Relaxed surfaces of Cr2MnFeAl2 (P4mm)

Miller indices refer to the conventional cell with roughly a = 2.9 Å, c = 8.9 Å. A slab's termination, or an adsorbate's site, needn't be the most stable one. Unless it was free, the lattice is the bulk crystal's, which may come from another functional.

A (001) slab (8 Al, 8 Cr, 4 Fe and 4 Mn atoms), relaxed in r2SCAN with the first 12 atoms held:
24
Lattice="4.1503 0 0 0 4.2265 0 0 0 31.4003" pbc="T T F"
Al 0 0 12.101
Al 2.075 2.113 12.101
Fe 2.075 0 13.5
Fe 0 2.113 13.5
Cr 0 0 14.911
Cr 2.075 2.113 14.911
Al 2.075 0 16.489
Al 0 2.113 16.489
Cr 0 0 18.116
Cr 2.075 2.113 18.116
Mn 2.075 0 19.782
Mn 0 2.113 19.782
Al 2.075 0 7.194
Al 0 2.113 7.194
Cr 0 0 8.765
Cr 2.075 2.113 8.765
Mn 2.075 0 10.428
Mn 0 2.113 10.428
Al 0 0 21.395
Al 2.075 2.113 21.395
Fe 2.075 0 22.812
Fe 0 2.113 22.812
Cr 0 0 24.277
Cr 2.075 2.113 24.277

A (110) slab (20 Al, 20 Cr, 10 Fe and 10 Mn atoms), relaxed in r2SCAN:
60
Lattice="4.1503 0 0 0 18.6978 0 0 0 22.7329" pbc="T T F"
Al 2.075 1.467 7.059
Cr 0 3.157 7.129
Mn 2.075 5.037 7.113
Al 0 6.58 7.07
Al 2.075 10.816 7.059
Cr 0 12.506 7.129
Mn 2.075 14.386 7.113
Al 0 15.929 7.07
Fe 2.075 7.947 7.19
Cr 0 9.314 7.163
Fe 2.075 17.296 7.19
Cr 0 18.663 7.163
Cr 2.075 3.194 9.136
Cr 2.075 12.543 9.136
Mn 0 4.876 9.223
Mn 0 14.225 9.223
Al 0 1.551 9.263
Al 2.075 6.53 9.325
Fe 0 7.91 9.283
Cr 2.075 9.32 9.262
Al 0 10.9 9.263
Al 2.075 15.879 9.325
Fe 0 17.259 9.283
Cr 2.075 18.669 9.262
Cr 0 0.019 11.366
Al 2.075 1.589 11.366
Cr 0 3.2 11.366
Mn 2.075 4.78 11.366
Al 0 6.51 11.366
Fe 2.075 7.948 11.366
Cr 0 9.368 11.366
Al 2.075 10.938 11.366
Cr 0 12.549 11.366
Mn 2.075 14.129 11.366
Al 0 15.859 11.366
Fe 2.075 17.297 11.366
Al 2.075 6.53 13.408
Fe 0 7.91 13.45
Al 2.075 15.879 13.408
Fe 0 17.259 13.45
Al 0 1.551 13.47
Mn 0 4.876 13.51
Cr 2.075 9.32 13.471
Al 0 10.9 13.47
Mn 0 14.225 13.51
Cr 2.075 18.669 13.471
Cr 2.075 3.194 13.597
Cr 2.075 12.543 13.597
Fe 2.075 7.947 15.543
Fe 2.075 17.296 15.543
Cr 0 3.157 15.604
Mn 2.075 5.037 15.62
Cr 0 9.314 15.57
Cr 0 12.506 15.604
Mn 2.075 14.386 15.62
Cr 0 18.663 15.57
Al 2.075 1.467 15.674
Al 0 6.58 15.663
Al 2.075 10.816 15.674
Al 0 15.929 15.663

A (103) slab (20 Al, 20 Cr, 10 Fe and 10 Mn atoms), relaxed in r2SCAN with the first 12 atoms held:
60
Lattice="5.9235 0 0 0.1615 12.8967 0 0 0 23.0774" pbc="T T F"
Cr 3.016 8.811 11.433
Cr 5.977 8.811 11.433
Al 1.562 10.975 11.447
Al 4.523 10.975 11.447
Cr 2.908 0.277 11.494
Cr 5.87 0.277 11.494
Fe 1.508 6.768 11.534
Fe 4.47 6.768 11.534
Mn 1.454 2.505 11.568
Mn 4.416 2.505 11.568
Al 2.962 4.734 11.644
Al 5.924 4.734 11.644
Al 1.541 2.067 6.942
Al 4.503 2.067 6.942
Cr 0.233 12.789 7.119
Cr 3.195 12.789 7.119
Mn 1.663 6.524 7.228
Mn 4.625 6.524 7.228
Cr 0.117 4.248 7.261
Cr 3.079 4.248 7.261
Fe 1.604 10.739 7.273
Fe 4.566 10.739 7.273
Al 0.129 8.723 7.394
Al 3.091 8.723 7.394
Cr 3.073 10.861 9.248
Cr 6.035 10.861 9.248
Al 1.46 0.149 9.292
Al 4.422 0.149 9.292
Cr 2.94 2.358 9.289
Cr 5.902 2.358 9.289
Mn 1.497 4.6 9.436
Mn 4.459 4.6 9.436
Al 3.035 6.811 9.497
Al 5.997 6.811 9.497
Fe 1.578 8.836 9.454
Fe 4.54 8.836 9.454
Cr 2.951 6.711 13.582
Cr 5.913 6.711 13.582
Al 1.487 8.86 13.591
Al 4.448 8.86 13.591
Al 2.899 2.663 13.743
Al 5.861 2.663 13.743
Fe 1.448 4.709 13.702
Fe 4.41 4.709 13.702
Cr 3.014 11.075 13.684
Cr 5.975 11.075 13.684
Mn 1.393 0.468 13.77
Mn 4.355 0.468 13.77
Fe 1.316 2.512 15.771
Fe 4.278 2.512 15.771
Cr 2.854 4.639 15.761
Cr 5.816 4.639 15.761
Al 1.417 6.83 15.847
Al 4.379 6.83 15.847
Cr 2.87 9.03 15.772
Cr 5.832 9.03 15.772
Mn 1.495 11.249 15.947
Mn 4.457 11.249 15.947
Al 2.841 0.529 16.057
Al 5.802 0.529 16.057

A (102) slab (20 Al, 20 Cr, 10 Fe and 10 Mn atoms), relaxed in r2SCAN with the first 24 atoms held:
60
Lattice="5.9235 0 0 -2.8541 11.067 0 0 0 26.4287" pbc="T T F"
Fe -1.508 5.906 10.924
Fe 1.454 5.906 10.924
Al -0.054 3.932 11.426
Al 2.908 3.932 11.426
Mn 1.4 1.731 11.784
Mn 4.362 1.731 11.784
Cr 0 10.598 12.143
Cr 2.962 10.598 12.143
Al -1.508 8.431 12.523
Al 1.454 8.431 12.523
Cr -0.054 6.306 12.93
Cr 2.908 6.306 12.93
Fe 1.4 4.322 13.425
Fe 4.362 4.322 13.425
Al -0.108 2.348 13.928
Al 2.854 2.348 13.928
Mn 1.346 0.146 14.286
Mn 4.308 0.146 14.286
Cr -0.054 9.013 14.645
Cr 2.908 9.013 14.645
Al -1.562 6.847 15.025
Al 1.4 6.847 15.025
Cr -0.108 4.722 15.432
Cr 2.854 4.722 15.432
Cr 0.196 2.992 7.247
Cr 3.158 2.992 7.247
Al 1.535 0.724 7.319
Al 4.497 0.724 7.319
Cr 0.157 9.623 7.87
Cr 3.118 9.623 7.87
Fe -1.466 7.54 8.436
Fe 1.496 7.54 8.436
Al -0.011 5.468 8.88
Al 2.951 5.468 8.88
Mn 1.457 3.33 9.354
Mn 4.418 3.33 9.354
Cr -0.04 1.12 9.61
Cr 2.922 1.12 9.61
Al -1.434 10.027 10.02
Al 1.528 10.027 10.02
Cr -0.003 7.875 10.376
Cr 2.959 7.875 10.376
Fe 1.338 2.746 15.972
Fe 4.3 2.746 15.972
Al -0.179 0.722 16.395
Al 2.783 0.722 16.395
Mn -1.576 9.628 16.801
Mn 1.386 9.628 16.801
Cr -0.125 7.366 17.133
Cr 2.836 7.366 17.133
Al 1.346 5.187 17.678
Al 4.308 5.187 17.678
Cr -0.228 2.953 18.053
Cr 2.734 2.953 18.053
Fe 1.191 0.73 18.456
Fe 4.153 0.73 18.456
Al -0.174 9.785 19.087
Al 2.788 9.785 19.087
Mn -1.797 7.534 19.319
Mn 1.165 7.534 19.319
